Relaxed structures: amorphous SiO2/HfO2 with an oxide layer of 50% Gd and 50% Sn

Each slab has the added oxide between SiO2 below and HfO2 above. Learned potentials melted, quenched and relaxed it. DFT then relaxed only its middle, for up to 12 steps.

A slab (Gd4Hf24O110Si24Sn4), relaxed in r2SCAN:
166
Lattice="10.5 0 0 0 10.5 0 0 0 29" pbc="T T F"
O 9.705 2.914 5.141
O 0.666 5.363 5.059
O 2.442 7.147 5.428
O 4.953 0.424 5.499
O 10.183 0.298 5.567
O 7.594 1.298 5.579
O 0.193 8.203 5.665
O 2.316 9.972 5.665
Si 9.18 1.547 5.917
Si 10.303 4.247 5.874
O 4.221 5.457 5.907
Si 0.956 6.766 5.882
O 5.508 2.968 6.034
O 4.506 8.368 6.127
Si 0.749 9.684 6.131
Si 6.073 1.426 6.181
O 6.653 5.391 6.172
Si 3.874 9.891 6.202
O 9.153 5.271 6.333
Si 3.725 6.947 6.364
Si 5.353 4.503 6.551
O 0.578 3.699 7.195
Si 7.882 5.614 7.177
O 9.308 1.839 7.516
O 0.909 6.389 7.481
O 6.154 0.969 7.747
O 7.91 7.113 7.828
O 0.769 9.697 7.764
O 3.804 10.355 7.766
O 3.369 6.848 7.96
O 5.13 4.514 8.172
Si 10.492 2.656 8.291
O 7.689 4.542 8.399
Si 4.909 0.551 8.716
O 1.204 1.643 8.669
Si 2.011 6.292 8.667
Si 0.799 0.118 9.106
Si 6.308 4.711 9.26
O 2.136 4.83 9.376
Si 7.643 7.266 9.409
O 4.354 1.864 9.503
O 7.539 8.849 9.524
O 9.87 3.435 9.554
O 9.803 0.274 9.769
O 6.303 6.297 9.763
O 1.665 7.307 9.856
O 5.441 10.164 9.952
O 6.125 3.635 10.439
O 8.8 6.704 10.375
O 1.706 10.162 10.376
Si 6.726 9.574 10.718
Si 4.831 2.684 10.819
Si 2.229 4.362 10.945
Si 10.016 3.459 11.169
O 3.651 3.699 11.205
Si 9.281 0.601 11.26
O 7.754 0.128 11.425
O 1.109 3.295 11.405
Si 2.162 7.198 11.393
O 3.702 7.622 11.526
O 9.233 2.16 11.742
O 6.346 8.504 11.818
O 9.456 4.758 11.925
O 1.984 5.663 11.88
Si 8.684 6.206 11.935
Si 1.379 9.841 11.961
O 5.237 1.798 12.102
O 1.208 8.239 12.162
O 7.129 5.765 12.252
Sn 5.402 6.868 12.275
O 10.374 10.462 12.323
O 2.595 10.286 12.903
O 9.018 7.354 12.97
O 4.757 5.282 13.27
Si 5.347 1.57 13.729
Gd 6.964 4.268 13.98
O 5.225 0.049 14.204
O 6.831 2.035 14.205
O 5.265 7.765 14.19
Sn 3.787 9.236 14.161
O 4.188 2.506 14.409
O 0.685 2.294 14.6
O 2.706 7.499 14.585
Gd 9.021 0.669 14.766
O 8.602 5.259 14.807
Hf 8.286 7.445 14.889
O 7.875 9.337 14.903
Sn 2.376 2.925 15.076
Sn 4.269 6.158 15.087
O 2.912 4.742 15.598
O 6.011 5.289 15.596
O 10.061 7.274 15.562
O 2.715 9.874 15.708
Hf 1.203 8.26 15.826
O 0.017 9.945 15.761
Gd 9.83 5.324 16.812
O 8.603 1.163 16.866
O 7.831 6.683 17.039
O 1.486 6.571 17.135
O 4.369 6.494 17.156
O 1.222 3.847 17.342
O 8.042 3.985 17.387
O 4.699 9.054 17.369
Gd 6.527 10.362 17.363
O 4.694 4.018 17.61
Hf 6.435 5.214 17.598
O 8.386 9.187 17.635
O 4.279 1.247 17.726
O 1.244 8.993 17.678
Hf 3.031 10.243 17.669
Hf 2.885 5.092 17.785
Hf 10.045 10.389 17.776
O 1.472 1.036 17.933
O 6.605 1.481 18.843
O 9.86 6.589 18.79
Hf 8.231 2.648 18.896
Hf 4.679 7.783 18.94
Hf 8.142 7.753 18.943
Hf 4.896 2.632 19.002
Hf 0.981 2.67 18.993
Hf 1.09 7.542 19.05
O 9.817 1.394 19.135
O 6.341 6.593 19.08
O 2.91 6.488 19.279
O 2.894 3.612 19.391
O 6.491 3.925 19.448
O 9.914 3.889 19.441
O 6.401 9.097 19.39
O 3.062 9.18 19.438
O 10.026 9.074 19.485
O 1.187 2.699 21.089
O 4.69 2.696 21.084
O 8.188 2.7 21.083
O 1.195 7.949 21.07
O 4.69 7.948 21.081
O 8.189 7.95 21.074
O 1.195 5.224 21.273
O 4.692 5.224 21.274
O 8.193 5.227 21.272
O 1.193 10.479 21.267
O 4.694 10.475 21.28
O 8.191 10.477 21.274
Hf 2.943 4.109 21.567
Hf 6.442 4.11 21.563
Hf 9.941 4.112 21.568
Hf 2.942 9.361 21.559
Hf 6.443 9.362 21.565
Hf 9.942 9.365 21.553
Hf 1.191 1.444 22.669
Hf 4.693 1.447 22.669
Hf 8.192 1.449 22.667
Hf 1.195 6.701 22.657
Hf 4.694 6.695 22.664
Hf 8.194 6.7 22.659
O 2.942 2.741 23.043
O 6.44 2.741 23.038
O 9.935 2.744 23.045
O 2.937 7.993 23.034
O 6.446 7.99 23.037
O 9.944 7.995 23.024
O 2.938 0.298 23.088
O 6.445 0.299 23.095
O 9.944 0.3 23.085
O 6.443 5.549 23.087
O 2.945 5.55 23.089
O 9.944 5.555 23.087

A slab (Gd4Hf24O110Si24Sn4), relaxed in r2SCAN:
166
Lattice="10.5 0 0 0 10.5 0 0 0 30" pbc="T T F"
O 9.567 7.525 5.515
O 6.724 8.22 5.494
O 1.742 6.793 5.971
O 4.538 7.1 6.015
Si 8.147 7.855 6.283
Si 5.357 8.448 6.432
Si 0.199 6.823 6.493
O 7.968 3.675 6.664
O 10.166 5.298 6.743
Si 3.17 6.574 6.743
O 4.016 9.436 6.774
O 5.403 3.307 6.944
O 6.979 1.038 6.956
O 3.407 5.007 6.995
O 7.877 6.436 7.128
O 8.493 9.266 7.065
Si 6.842 2.643 7.292
Si 8.683 5.002 7.349
O 6.141 8.973 7.789
Si 7.304 10.127 7.777
Si 4.506 4.257 7.91
O 0.11 7.643 7.895
O 3.148 7.397 8.148
Si 3.329 9.028 8.223
O 1.824 9.548 8.472
O 5.345 5.358 8.824
O 6.963 2.756 8.902
O 3.683 3.305 8.922
O 8.854 4.557 8.923
Si 0.592 8.653 9.059
O 7.638 0.006 9.303
O 9.391 1.949 9.549
O 4.172 9.455 9.538
O 10.077 9.801 9.543
Si 8.342 3.231 9.664
Si 9.029 0.403 10.021
Si 5.423 5.981 10.311
Si 3.251 2.853 10.426
O 1.115 7.818 10.356
O 2.528 1.366 10.463
O 7.025 6.107 10.547
O 4.307 7.127 10.523
O 2.218 4.019 10.859
Si 4.342 8.68 10.935
O 8.048 3.76 11.22
O 4.454 2.637 11.539
O 8.877 0.333 11.641
Si 2.385 0.366 11.735
O 5.239 5.062 11.661
O 3.157 9.416 11.779
O 0.453 5.814 11.882
Si 0.656 7.438 11.895
O 5.662 8.767 11.855
Si 6.878 5.151 11.957
O 0.875 0.033 12.083
Si 1.314 4.458 12.136
O 9.804 8.348 12.058
O 0.256 3.247 12.356
Si 9.917 9.905 12.532
O 5.779 0.674 12.684
Si 4.602 1.759 12.889
O 7.667 6.234 12.915
O 3.117 1.058 13.037
Sn 8.93 3.343 13.05
O 6.792 3.893 13.199
O 1.602 7.775 13.156
Si 5.973 9.629 13.181
O 2.39 4.608 13.348
O 7.37 9.208 13.769
O 9.971 10.019 14.128
O 8.71 1.914 14.272
O 4.901 2.327 14.412
Si 8.188 6.044 14.45
O 4.87 9.412 14.424
O 9.096 4.708 14.47
Gd 2.433 9.145 14.607
Sn 5.831 4.025 14.972
O 9.03 7.245 15.036
Sn 2.421 5.311 15.168
O 6.698 5.875 15.303
O 3.173 7.117 15.29
Sn 8.599 9.149 15.356
O 2.71 0.902 15.776
O 4.137 4.542 16.017
O 0.864 4.651 16.027
O 7.4 0.37 16.056
Gd 5.008 0.511 16.142
Hf 8.611 1.858 16.181
Gd 5.22 7.363 16.316
O 7.067 3.273 16.357
O 10.287 9.273 16.538
O 0.176 1.803 16.602
O 3.736 9.194 16.747
O 7.189 8.456 16.808
Si 1.716 1.429 16.893
O 2.239 2.683 17.862
Gd 0.175 4.163 17.966
O 8.746 2.731 18.141
O 1.777 0.299 18.192
O 5.306 2.671 18.187
O 8.613 5.294 18.233
O 2.213 5.344 18.281
O 5.424 5.301 18.258
O 5.395 0.007 18.372
O 8.761 0.106 18.407
O 5.268 7.991 18.437
Hf 0.044 9.434 18.403
Hf 7.083 3.904 18.456
Hf 3.76 4.007 18.506
Hf 3.57 9.158 18.737
Hf 7.183 9.16 18.691
O 1.647 8.201 18.815
O 9.19 8.112 18.968
Hf 5.375 1.397 19.85
Hf 8.911 1.474 19.846
O 0.202 2.595 19.825
Hf 1.855 1.509 19.927
Hf 8.724 6.424 19.855
Hf 2.015 6.505 19.863
Hf 5.375 6.573 19.894
O 7.1 2.539 20.01
O 3.591 2.582 20.046
O 7.068 7.697 20.096
O 0.132 5.605 20.183
O 3.651 7.701 20.196
O 3.56 0.031 20.284
O 0.148 0.055 20.306
O 3.699 5.18 20.304
O 7.055 5.17 20.31
O 7.079 0.019 20.35
O 1.858 1.155 21.975
O 5.369 1.156 21.972
O 8.863 1.162 21.972
O 1.866 6.405 21.967
O 5.361 6.407 21.969
O 8.862 6.41 21.967
O 1.864 3.875 22.163
O 5.362 3.877 22.159
O 8.863 3.882 22.167
O 1.861 9.127 22.164
O 5.362 9.129 22.169
O 8.861 9.133 22.163
Hf 0.114 4.994 22.45
Hf 7.112 4.996 22.45
Hf 3.613 4.993 22.45
Hf 0.111 10.247 22.456
Hf 3.612 10.242 22.455
Hf 7.112 10.248 22.457
Hf 1.862 2.408 23.558
Hf 5.363 2.41 23.554
Hf 8.862 2.409 23.558
Hf 1.861 7.655 23.553
Hf 5.361 7.656 23.556
Hf 8.861 7.66 23.552
O 0.11 1.114 23.933
O 3.614 1.113 23.924
O 7.116 1.115 23.932
O 0.114 6.363 23.921
O 3.612 6.361 23.925
O 7.111 6.364 23.924
O 0.113 3.557 23.981
O 3.613 3.555 23.98
O 7.11 3.558 23.979
O 0.11 8.805 23.98
O 3.609 8.803 23.983
O 7.112 8.806 23.982

A slab (Gd4Hf24O110Si24Sn4), relaxed in r2SCAN:
166
Lattice="10.5 0 0 0 10.5 0 0 0 29" pbc="T T F"
O 8.241 4.316 5.015
O 5.349 4.508 5.147
O 0.232 5.026 5.134
O 10.277 2.437 5.536
O 2.716 5.594 5.548
O 0.695 7.567 5.604
Si 9.689 3.949 5.72
Si 6.854 4.629 5.829
O 0.072 10.287 5.783
O 8.18 1.117 5.977
Si 1.188 6.043 5.952
O 2.595 9.152 5.963
Si 3.985 4.705 6.073
O 5.634 1.477 6.196
Si 9.772 1.103 6.335
O 3.477 3.138 6.311
O 6.851 6.189 6.339
Si 0.996 9.025 6.271
O 5.046 8.304 6.776
Si 7.044 1.832 6.891
Si 4.295 1.884 7.009
O 6.988 3.467 6.981
Si 3.743 9.258 7.112
O 3.729 0.395 7.326
O 9.613 4.097 7.347
O 4.532 5.652 7.323
Si 5.669 6.847 7.279
O 0.929 5.877 7.563
O 0.747 9.041 7.882
O 9.845 1.242 7.986
O 7.288 1.22 8.387
O 4.702 2.615 8.393
Si 10.188 5.199 8.386
O 3.22 8.6 8.506
O 8.946 6.193 8.67
O 6.398 7.083 8.704
Si 1.694 8.318 8.974
Si 8.677 1.502 9.16
Si 7.77 6.808 9.575
O 3.041 4.195 9.727
O 5.83 4.288 9.723
O 8.38 3.025 9.808
Si 4.451 3.419 9.752
O 0.455 4.744 9.763
O 1.165 7.515 10.13
O 8.193 8.246 10.109
O 8.863 0.387 10.277
Si 7.225 4.002 10.472
Si 1.806 4.632 10.728
O 7.689 5.577 10.733
O 4.538 2.511 11.09
Si 8.663 9.475 11.062
O 1.467 3.398 11.732
O 2.42 5.803 11.661
O 10.069 9.167 11.743
O 6.847 3.402 11.957
O 7.456 9.604 12.116
Si 5.467 2.529 12.422
O 5.835 1.007 12.781
O 0.3 1.345 12.943
O 9.294 6.941 12.941
Si 2.58 6.723 13.02
O 1.413 7.847 13.005
Si 10.323 8.146 13.002
Si 0.715 2.909 13.068
O 4.046 7.381 13.268
O 9.894 3.769 13.411
Gd 8.153 5.17 13.357
Si 6.855 10.395 13.383
O 4.72 3.181 13.675
O 6.145 5.514 14.33
O 2.245 5.783 14.28
O 9.982 9.099 14.323
O 5.954 9.318 14.28
O 7.92 0.48 14.405
O 1.591 2.887 14.497
Sn 0.51 0.259 14.562
Sn 5.5 7.298 14.699
O 7.502 3.26 14.847
O 2.334 10.335 14.773
Sn 5.681 3.396 15.43
O 8.934 5.478 15.428
Sn 2.348 4.4 15.569
Gd 4.169 10.168 15.62
Gd 9.48 3.209 15.659
O 7.36 7.564 15.864
Gd 8.171 9.693 16.142
O 10.107 1.022 16.19
O 5.122 1.571 16.186
O 4.221 4.536 16.258
O 4.607 8.069 16.278
Si 8.657 6.694 16.403
O 0.663 4.627 16.505
O 9.672 7.957 16.67
O 6.434 9.929 17.83
O 6.332 3.192 17.887
O 8.72 6.027 17.936
O 9.105 3.004 17.989
O 3.889 10.13 17.967
O 6.18 6.422 18.145
O 1.125 9.994 18.089
O 1.087 2.859 18.229
O 3.695 6.436 18.227
O 9.069 10.043 18.209
Hf 5.15 1.357 18.29
O 3.835 2.951 18.273
Hf 5.095 8.15 18.306
O 0.823 6.54 18.386
Hf 10.46 1.194 18.451
Hf 0.017 4.666 18.482
Hf 4.997 4.763 18.486
Hf 10.485 8.372 18.52
Hf 7.762 3.046 19.548
Hf 7.63 6.416 19.649
Hf 2.589 10.008 19.616
Hf 7.66 9.992 19.628
O 6.647 1.292 19.666
Hf 2.482 2.894 19.719
Hf 2.405 6.507 19.711
O 6.62 8.246 19.766
O 1.409 4.677 19.921
O 6.564 4.69 19.913
O 1.381 1.14 19.961
O 9.129 8.144 20.018
O 1.441 8.331 19.975
O 3.944 8.306 20.019
O 3.946 1.177 20.078
O 9.157 1.303 20.059
O 9.129 4.715 20.075
O 3.883 4.728 20.151
O 2.764 2.983 21.747
O 8.013 2.977 21.748
O 2.763 6.479 21.747
O 8.012 6.481 21.747
O 2.762 9.977 21.746
O 8.012 9.98 21.748
O 0.043 2.978 21.944
O 5.292 2.978 21.945
O 0.041 6.474 21.944
O 5.292 6.48 21.943
O 0.039 9.977 21.944
O 5.293 9.979 21.944
Hf 4.18 1.228 22.228
Hf 9.428 1.228 22.23
Hf 4.178 4.729 22.231
Hf 9.428 4.726 22.231
Hf 4.178 8.23 22.23
Hf 9.427 8.226 22.23
Hf 1.516 2.978 23.334
Hf 6.765 2.978 23.334
Hf 1.515 6.475 23.334
Hf 6.764 6.479 23.333
Hf 1.514 9.976 23.331
Hf 6.766 9.978 23.335
O 2.812 1.23 23.699
O 8.062 1.231 23.706
O 2.812 4.731 23.706
O 8.059 4.729 23.702
O 2.813 8.228 23.704
O 8.063 8.229 23.706
O 0.371 1.228 23.757
O 5.62 1.228 23.759
O 0.369 4.726 23.76
O 5.618 4.73 23.758
O 0.371 8.226 23.754
O 5.621 8.231 23.757

A slab (Gd4Hf24O110Si24Sn4), relaxed in r2SCAN:
166
Lattice="10.5 0 0 0 10.5 0 0 0 29" pbc="T T F"
O 6.974 1.133 5.152
O 4.211 0.313 5.333
O 9.504 0.503 5.342
O 8.792 3.213 5.342
O 1.548 0.157 5.376
Si 8.408 1.641 5.741
O 10.424 8.464 5.87
Si 5.689 0.572 6.003
Si 2.854 0.858 6.048
O 9.564 5.928 5.99
Si 0.152 10.073 6.036
O 3.076 2.492 6.123
Si 8.686 4.574 6.287
O 7.142 5.053 6.269
O 6.045 9.573 6.497
Si 9.586 7.378 6.767
O 4.683 4.481 6.886
O 8.088 7.968 6.867
O 5.433 1.809 7.039
Si 4.251 2.934 7.185
Si 5.97 5.375 7.333
O 8.391 1.663 7.376
O 5.741 6.997 7.412
Si 6.633 8.383 7.41
O 2.651 0.529 7.659
O 0.504 2.255 7.714
O 0.215 10.229 7.671
O 9.149 4.119 7.781
Si 9.465 2.589 8.178
Si 1.196 0.878 8.293
O 10.138 7.206 8.301
O 3.826 2.789 8.725
O 6.43 4.784 8.768
O 6.766 9.087 8.852
Si 0.323 7.071 9.736
O 9.352 2.342 9.765
O 1.596 8.106 9.811
O 1.08 0.967 9.896
O 0.8 5.609 10.237
Si 3.899 3.157 10.282
Si 6.493 9.645 10.333
O 5.354 0.293 10.354
Si 6.333 4.711 10.383
O 5.429 3.416 10.668
O 3.018 4.433 10.707
Si 0.061 1.917 10.772
O 5.569 6.065 10.776
O 9.737 7.518 10.883
O 7.901 10.236 10.869
O 3.406 1.911 11.157
Si 2.366 8.47 11.197
O 3.067 9.889 11.246
O 0.789 3.218 11.331
Si 1.541 4.654 11.343
O 7.607 4.567 11.358
O 5.972 8.521 11.388
Si 4.179 0.535 11.466
O 3.499 7.368 11.524
Si 5.1 7.217 11.763
O 9.96 1.004 11.962
Si 8.696 0.035 12.225
Si 10.193 7.894 12.382
O 1.256 8.351 12.372
O 1.599 5.217 12.867
O 9.293 9.159 12.877
O 4.734 0.605 12.97
Si 7.613 4.146 12.971
O 6.321 3.243 13.284
O 9.04 3.475 13.274
O 5.186 6.866 13.342
O 7.772 0.636 13.393
O 10.023 6.9 13.626
O 7.568 5.498 13.917
Sn 5.095 2.102 14.248
Gd 10.272 4.785 14.414
O 0.924 2.826 14.535
Gd 3.236 6.033 14.455
O 6.769 8.974 14.617
O 3.908 3.833 14.676
O 0.845 10.207 14.75
Si 7.342 10.466 14.839
Hf 6.661 7.018 14.868
Sn 10.27 1.326 15.206
Gd 10.138 8.432 15.335
O 3.633 1.396 15.426
O 6.288 1.009 15.498
O 1.892 7.598 15.609
O 8.79 10.326 15.623
Hf 2.455 3.089 15.852
O 1.691 5.016 15.952
O 5.06 6.71 15.961
O 8.375 7.149 16.036
Gd 2.658 9.981 16.03
O 8.952 2.497 16.104
O 1.318 1.375 16.606
Hf 1.638 6.709 17.498
O 0.312 8.531 17.562
O 3.234 2.99 17.835
O 3.374 5.715 17.826
O 10.193 6.009 17.768
O 3.346 8.292 17.773
O 6.629 3.016 17.874
O 6.791 5.718 17.872
O 6.665 8.259 17.884
O 3.304 0.455 18.007
Sn 8.552 2.002 18.007
Hf 8.353 6.93 18.029
Hf 5.02 6.857 18.062
O 10.441 3.118 18.21
Hf 5.121 1.621 18.333
O 7.074 0.602 18.374
O 9.964 0.605 18.602
Hf 1.397 1.627 18.591
Hf 6.76 4.335 19.421
Hf 3.272 4.356 19.41
O 1.552 5.44 19.43
Hf 0.026 9.32 19.397
Hf 3.309 9.448 19.447
Hf 6.693 9.451 19.444
Sn 10.251 4.613 19.482
O 5.038 5.424 19.633
O 5.044 0.14 19.686
O 8.492 5.556 19.68
O 8.621 8.41 19.677
O 1.598 0.074 19.814
O 5.023 2.868 19.874
O 8.411 2.928 19.866
O 1.621 8.099 19.88
O 5.039 8.13 19.863
O 1.803 2.915 20.021
O 3.327 4.071 21.549
O 3.331 9.318 21.544
O 6.839 9.318 21.546
O 10.334 9.319 21.545
O 6.838 4.069 21.552
O 10.335 4.071 21.552
O 3.329 1.542 21.744
O 6.835 1.541 21.741
O 10.332 1.542 21.746
O 3.333 6.79 21.744
O 6.831 6.789 21.74
O 10.331 6.79 21.744
Hf 1.581 2.658 22.035
Hf 5.082 2.655 22.028
Hf 8.584 2.659 22.033
Hf 1.581 7.905 22.026
Hf 5.083 7.905 22.029
Hf 8.582 7.907 22.027
Hf 3.331 0.066 23.131
Hf 6.834 0.07 23.131
Hf 10.332 0.067 23.132
Hf 3.33 5.319 23.136
Hf 6.832 5.321 23.135
Hf 10.331 5.32 23.138
O 1.583 4.023 23.512
O 5.079 4.024 23.5
O 8.587 4.024 23.51
O 1.584 9.27 23.501
O 5.083 9.273 23.499
O 8.585 9.273 23.502
O 1.581 1.213 23.561
O 5.082 1.214 23.553
O 8.581 1.216 23.56
O 1.58 6.466 23.559
O 5.083 6.467 23.561
O 8.578 6.468 23.558

A slab (Gd4Hf24O110Si24Sn4), relaxed in r2SCAN:
166
Lattice="10.5 0 0 0 10.5 0 0 0 29" pbc="T T F"
O 3.003 5.303 5.04
O 2.218 7.992 5.074
O 0.328 6.162 5.274
O 0.389 10.054 5.311
O 3.007 0.001 5.603
O 3.948 2.685 5.594
Si 1.937 6.441 5.579
O 8.006 0.011 5.732
O 5.602 4.932 5.821
O 9.13 8.247 5.8
Si 1.809 9.397 5.836
Si 4.059 4.326 5.886
O 8.254 5.712 6.038
Si 9.46 9.825 6.095
Si 9.542 6.713 6.152
Si 3.913 1.186 6.313
O 5.473 0.71 6.469
Si 6.841 5.403 6.818
Si 6.946 0.243 6.975
O 2.064 6.485 7.204
O 3.537 4.511 7.367
O 1.465 8.93 7.399
O 6.519 6.773 7.641
O 9.767 10.467 7.584
O 10.076 6.903 7.678
O 3.166 1.264 7.758
O 6.835 9.361 7.845
O 7.665 1.368 7.926
O 7.048 4.171 7.873
Si 1.074 7.456 8.039
Si 9.141 1.09 8.601
O 1.466 4.13 8.652
Si 6.793 7.977 8.7
O 10.055 2.446 8.836
Si 3.06 4.298 8.862
O 9.313 4.767 8.956
Si 7.773 4.401 9.284
Si 3.573 1.328 9.359
Si 0.072 3.847 9.364
O 4.335 10.346 9.381
O 3.797 2.966 9.453
O 1.325 7.358 9.595
O 8.169 7.865 9.555
O 3.334 5.589 9.824
O 5.619 8.139 9.798
O 7.193 5.623 10.145
O 8.963 0.535 10.193
O 7.535 3.104 10.2
Si 4.548 9.118 10.469
Si 2.488 6.775 10.562
Si 8.133 6.791 10.786
O 0.346 4.009 10.939
O 3.372 8.083 10.919
O 3.026 1.173 10.967
O 9.608 6.289 11.192
O 5.479 1.93 11.325
Si 6.782 2.853 11.6
Si 8.943 0.659 11.831
O 1.7 6.136 11.828
Si 0.25 5.365 11.851
O 4.891 9.949 11.853
Si 4.306 1.008 11.985
O 7.405 7.332 12.089
O 10.385 1.158 12.401
O 7.82 1.816 12.365
O 6.426 4.175 12.418
O 8.338 9.954 12.768
O 10.38 4.784 13.289
O 10.238 7.854 13.438
O 4.37 1.27 13.575
Hf 8.289 7.957 13.719
Si 0.521 1.22 13.915
Gd 6.599 0.519 14.042
O 1.699 2.366 14.208
Sn 5.992 4.832 14.235
O 0.998 10.253 14.328
O 3.966 4.279 14.429
O 6.538 8.883 14.452
O 7.615 6.064 14.604
O 9.919 2.128 14.813
Hf 0.539 4.03 14.934
O 6.633 3.002 14.951
Hf 0.841 8.283 14.991
O 5.03 6.426 15.114
O 1.248 6.039 15.246
O 2.961 7.872 15.275
Gd 3.634 2.301 15.496
Sn 4.902 8.427 15.48
O 9.134 8.159 15.71
Hf 3.203 5.725 15.795
O 7.888 0.68 15.854
Sn 8.282 2.592 16.017
O 9.38 4.25 16.106
O 4.748 10.388 16.084
O 1.961 3.975 16.5
Gd 8.461 6.266 16.699
O 0.704 9.337 16.71
O 4.713 4.039 16.83
Gd 8.919 9.809 17.3
O 5.498 8.155 17.387
O 3.245 1.145 17.849
O 7.129 2.996 17.802
O 2.996 6.151 17.817
O 10.428 6.454 17.821
O 10.385 1.19 17.882
Si 5.834 4.117 17.957
O 6.621 5.546 18.034
Hf 1.244 4.969 18.231
Hf 4.863 9.954 18.186
Hf 1.426 10.278 18.235
O 6.752 0.199 18.334
O 8.208 7.983 18.395
O 2.965 9.04 18.616
O 10.052 3.992 18.794
O 10.497 9.249 19.219
O 5.214 3.334 19.299
Hf 6.607 7.18 19.427
Hf 6.758 1.771 19.477
O 1.903 3.498 19.465
Hf 3.415 7.286 19.497
Hf 10.015 7.384 19.528
Sn 3.38 2.221 19.579
Hf 10.415 2.276 19.551
O 5.168 8.582 19.749
O 1.471 6.373 19.944
O 4.908 0.876 19.999
O 1.584 0.985 20.026
O 8.604 1.339 20.023
O 4.944 6.077 20.024
O 8.409 6.27 20.121
O 3.253 2.149 21.675
O 6.75 2.15 21.671
O 10.252 2.151 21.672
O 3.254 7.397 21.659
O 6.757 7.4 21.657
O 10.26 7.397 21.656
O 3.257 4.867 21.858
O 6.755 4.87 21.85
O 10.255 4.87 21.856
O 3.255 10.122 21.863
O 6.754 10.124 21.866
O 10.257 10.123 21.86
Hf 1.507 5.984 22.138
Hf 5.006 5.986 22.137
Hf 8.506 5.988 22.136
Hf 1.505 0.738 22.154
Hf 5.004 0.739 22.158
Hf 8.506 0.739 22.155
Hf 3.255 8.646 23.246
Hf 6.756 8.648 23.248
Hf 10.257 8.646 23.244
Hf 3.256 3.402 23.256
Hf 6.755 3.405 23.252
Hf 10.254 3.403 23.254
O 1.501 2.104 23.629
O 5.006 2.107 23.632
O 8.503 2.109 23.628
O 1.505 7.348 23.614
O 5.009 7.354 23.609
O 8.508 7.355 23.609
O 1.506 4.547 23.672
O 5.007 4.551 23.672
O 8.502 4.553 23.67
O 1.505 9.791 23.676
O 5.002 9.794 23.681
O 8.508 9.795 23.676
